Relaxed structures: Fm-3m LiCl(100) on F-43m BN(100)

1 cell of LiCl(100) on 2 of BN(100), with [01-1] along [001]; the film is strained by +0.5% and +0.5% in the plane and −0.1% along its normal. The learned potential PET-MAD placed the film on the substrate, for up to three pairs of terminations. DFT then relaxed up to 6 Å on each side of the interface, with the rest of the substrate held and the rest of the film rigid, and the same atoms of each slab alone.

The interface (16 B, 8 Cl, 8 Li and 16 N atoms), relaxed in r2SCAN+rVV10:
48
Lattice="2.5531 2.5531 0 -2.5531 2.5531 0 0 0 48" pbc="T T F"
B 2.55 2.555 7.241
N -0.001 1.27 7.625
N -0.001 3.839 7.622
B -1.276 1.277 8.53
B 1.276 1.277 8.529
N -1.264 2.553 9.437
N 1.264 2.553 9.437
B 0 0 10.343
B 0.001 2.554 10.344
N 0 1.276 11.233
N 0 3.83 11.233
B -1.276 1.276 12.136
B 1.276 1.276 12.136
N -1.277 2.553 13.039
N 1.277 2.553 13.039
B 0 0 13.941
B 0 2.553 13.941
N 0 1.276 14.844
N 0 3.83 14.844
B -1.276 1.276 15.746
B 1.276 1.276 15.746
N -1.277 2.553 16.649
N 1.277 2.553 16.649
B 0 0 17.549
B 0 2.554 17.552
N 0 1.264 18.451
N 0 3.841 18.453
B -1.272 1.283 19.356
B 1.272 1.283 19.356
N -1.247 2.547 20.27
N 1.247 2.547 20.27
B 0 2.62 20.865
Li 0 0.069 21.763
Cl 0 2.949 22.793
Cl -0.003 0.306 25.528
Li -0.003 2.85 25.668
Li -0.003 0.305 28.097
Cl -0.003 2.858 28.097
Cl -0.003 0.305 30.636
Li -0.003 2.858 30.636
Li -0.003 0.305 33.175
Cl -0.003 2.858 33.175
Cl -0.003 0.305 35.714
Li -0.003 2.858 35.714
Cl -0.003 2.856 38.225
Li 0.007 0.311 38.291
Li 0 2.862 40.65
Cl 0 0.304 40.824

The strained slab of Fm-3m LiCl(100) alone (8 Cl and 8 Li atoms), relaxed in r2SCAN+rVV10:
16
Lattice="2.5531 2.5531 0 -2.5531 2.5531 0 0 0 32" pbc="T T F"
Cl -0.004 2.848 7.083
Li -0.005 0.297 7.257
Li -0.005 2.85 9.616
Cl -0.004 0.296 9.681
Li -0.005 0.297 12.191
Cl -0.005 2.85 12.191
Cl -0.005 0.297 14.73
Li -0.005 2.85 14.73
Li -0.005 0.297 17.269
Cl -0.005 2.85 17.269
Cl -0.005 0.297 19.808
Li -0.005 2.85 19.808
Cl -0.005 2.848 22.319
Li 0.005 0.303 22.384
Li -0.002 2.854 24.743
Cl -0.002 0.296 24.917

The interface (16 B, 8 Cl, 8 Li and 16 N atoms), relaxed in r2SCAN+rVV10:
48
Lattice="2.5531 2.5531 0 -2.5531 2.5531 0 0 0 48" pbc="T T F"
N -0.002 3.834 6.884
B -0.996 3.83 7.837
B 0.99 3.831 7.838
N -1.277 2.553 8.663
N 1.275 2.553 8.663
B 0 0.021 9.587
B 0 2.533 9.587
N -0.001 1.276 10.477
N -0.001 3.83 10.468
B -1.276 1.276 11.377
B 1.276 1.276 11.377
N -1.277 2.553 12.28
N 1.277 2.553 12.28
B 0 0 13.182
B 0 2.553 13.182
N 0 1.276 14.085
N 0 3.83 14.085
B -1.276 1.276 14.988
B 1.276 1.276 14.988
N -1.277 2.553 15.89
N 1.277 2.553 15.89
B 0 0 16.793
B 0 2.553 16.793
N 0 1.277 17.695
N 0 3.83 17.693
B -1.262 3.83 18.595
B 1.263 3.83 18.595
N -1.276 2.553 19.508
N 1.277 2.554 19.508
B 0.001 0.265 20.355
B 0.001 2.289 20.355
N 0.005 1.277 21.256
Cl 0.028 3.829 23.289
Li 0.03 1.277 23.371
Li 0.031 3.83 25.82
Cl 0.029 1.277 25.85
Li 0.033 1.278 28.376
Cl 0.033 3.831 28.376
Cl 0.033 1.278 30.915
Li 0.033 3.831 30.915
Li 0.033 1.278 33.454
Cl 0.033 3.831 33.454
Cl 0.033 1.278 35.993
Li 0.033 3.831 35.993
Cl 0.033 3.829 38.504
Li 0.043 1.284 38.569
Li 0.036 3.835 40.928
Cl 0.036 1.277 41.102
